Relaxed structures: C2/m Gd3BiO3(100) on P4/nmm NdOCl(001)

1 cell of Gd3BiO3(100) on 3 of NdOCl(001), with [010] along [100]; the film is strained by +2.5% and +2.5% in the plane and −2.1% along its normal. The learned potential PET-MAD placed the film on the substrate, for up to three pairs of terminations. DFT then relaxed up to 6 Å on each side of the interface, with the rest of the substrate held and the rest of the film rigid, and the same atoms of each slab alone.

The interface (8 Bi, 18 Cl, 24 Gd, 18 Nd and 42 O atoms), relaxed in r2SCAN+rVV10:
110
Lattice="4.0312 0 0 0 12.0936 0 0 0 56" pbc="T T F"
Cl 2.015 0.002 6.985
Cl 2.015 4.033 6.985
Cl 2.015 8.064 6.985
Nd 0.002 2.016 8.423
Nd 0.002 6.047 8.423
Nd 0.002 10.078 8.423
O 0.005 0.001 9.668
O 2.02 2.016 9.666
O 0.005 4.032 9.668
O 2.02 6.047 9.666
O 0.005 8.064 9.668
O 2.02 10.079 9.666
Nd 2.018 0.002 10.905
Nd 2.018 4.033 10.905
Nd 2.018 8.064 10.905
Cl 0 2.016 12.297
Cl 0 6.047 12.297
Cl 0 10.078 12.297
Cl 2.016 0 14.03
Cl 2.016 4.031 14.03
Cl 2.016 8.062 14.03
Nd 0 2.016 15.36
Nd 0 6.047 15.36
Nd 0 10.078 15.36
O 0 0 16.546
O 2.016 2.016 16.546
O 0 4.031 16.546
O 2.016 6.047 16.546
O 0 8.062 16.546
O 2.016 10.078 16.546
Nd 2.016 0 17.732
Nd 2.016 4.031 17.732
Nd 2.016 8.062 17.732
Cl 0 2.016 19.062
Cl 0 6.047 19.062
Cl 0 10.078 19.062
Cl 2.016 0 20.795
Cl 2.016 4.031 20.795
Cl 2.016 8.062 20.795
Nd 3.998 6.073 22.032
Nd 0.012 1.95 22.148
Nd 4.02 10.102 22.233
O 4.027 4.032 23.171
O 1.965 6.074 23.223
O 2.037 1.959 23.337
O 3.996 8.046 23.307
O 2.006 10.089 23.415
O 0.002 -0.001 23.5
Nd 2.021 4.057 24.339
Nd 1.97 8.004 24.501
Nd 2.027 0.013 24.683
Cl 0.19 2.483 25.878
Cl 3.645 5.898 25.863
Cl 0.011 9.784 25.913
O 1.073 7.305 27.942
Bi 2.716 0.286 28.311
Gd 0.84 2.908 28.627
Gd 0.972 9.466 28.604
Gd 3.03 6.564 28.708
O 2.848 4.051 28.912
O 2.993 8.741 29.31
O 0.915 10.134 30.726
O 0.841 2.643 30.859
Gd 0.887 0.241 31.007
Gd 2.866 3.816 31.285
Bi 0.898 6.36 31.415
Gd 2.935 9.358 31.486
O 2.89 11.923 32.035
O 2.892 3.767 33.568
Bi 0.873 9.29 34.118
Gd 2.89 6.147 34.155
Gd 2.892 11.939 34.263
O 0.874 0.919 34.602
Gd 0.875 3.3 34.609
O 0.876 5.468 34.993
O 2.891 6.962 36.283
Gd 2.891 9.129 36.661
O 2.892 11.511 36.661
Gd 0.874 0.492 37.007
Bi 2.894 3.146 37.148
Gd 0.873 6.28 37.121
O 0.875 8.668 37.703
O 0.876 0.529 39.239
Gd 0.875 2.909 39.826
Bi 2.888 6.052 39.789
Gd 0.876 8.701 39.935
Gd 2.89 0.062 40.281
O 2.89 9.774 40.273
O 2.892 2.23 40.664
O 0.875 3.724 41.954
Gd 0.875 5.891 42.332
O 0.876 8.273 42.333
Gd 2.89 9.348 42.678
Gd 2.889 3.042 42.792
Bi 0.878 12.001 42.82
O 2.891 5.43 43.374
O 2.892 9.377 44.909
Bi 0.875 2.803 45.43
Gd 2.891 11.826 45.436
Gd 2.889 5.357 45.594
Gd 0.873 8.927 45.942
O 0.873 6.513 46.058
O 0.877 11.112 46.242
O 2.89 0.431 47.601
O 2.891 5.074 47.945
Gd 2.892 2.642 48.034
Gd 0.873 6.2 48.239
Gd 0.874 11.919 48.286
Bi 2.892 8.82 48.694
O 0.877 2.013 48.82

The strained slab of C2/m Gd3BiO3(100) alone (8 Bi, 24 Gd and 24 O atoms), relaxed in r2SCAN+rVV10:
56
Lattice="4.0312 0 0 0 12.0936 0 0 0 34.56" pbc="T T F"
O 0.818 7.159 6.79
Bi 2.834 0.275 7.134
Gd 0.818 9.382 7.386
Gd 0.819 2.811 7.464
Gd 2.834 6.477 7.588
O 2.834 4.003 7.725
O 2.834 8.685 8.09
O 0.818 10.063 9.483
O 0.819 2.59 9.683
Gd 0.818 0.178 9.812
Gd 2.835 3.742 10.099
Bi 0.818 6.299 10.245
Gd 2.833 9.32 10.283
O 2.834 11.806 10.848
O 2.835 3.695 12.377
Bi 0.816 9.218 12.927
Gd 2.834 6.075 12.963
Gd 2.835 11.867 13.072
O 0.817 0.847 13.411
Gd 0.818 3.228 13.418
O 0.82 5.396 13.802
O 2.834 6.89 15.092
Gd 2.834 9.057 15.47
O 2.835 11.439 15.47
Gd 0.818 0.42 15.815
Gd 0.817 6.208 15.93
Bi 2.837 3.074 15.957
O 0.819 8.596 16.511
O 0.82 0.457 18.048
Gd 0.818 2.837 18.635
Bi 2.832 5.98 18.598
Gd 0.82 8.629 18.743
O 2.833 9.702 19.082
Gd 2.834 12.083 19.089
O 2.835 2.158 19.473
O 0.819 3.652 20.763
Gd 0.818 5.819 21.141
O 0.82 8.201 21.142
Gd 2.833 9.276 21.487
Gd 2.832 2.97 21.601
Bi 0.822 11.929 21.628
O 2.834 5.358 22.183
O 2.836 9.304 23.718
Bi 0.819 2.731 24.239
Gd 2.834 11.754 24.245
Gd 2.833 5.285 24.403
Gd 0.817 8.855 24.751
O 0.817 6.441 24.866
O 0.82 11.04 25.051
O 2.834 0.359 26.409
Gd 2.835 2.569 26.843
O 2.834 5.002 26.754
Gd 0.817 6.128 27.047
Gd 0.817 11.847 27.095
Bi 2.836 8.748 27.503
O 0.82 1.941 27.629
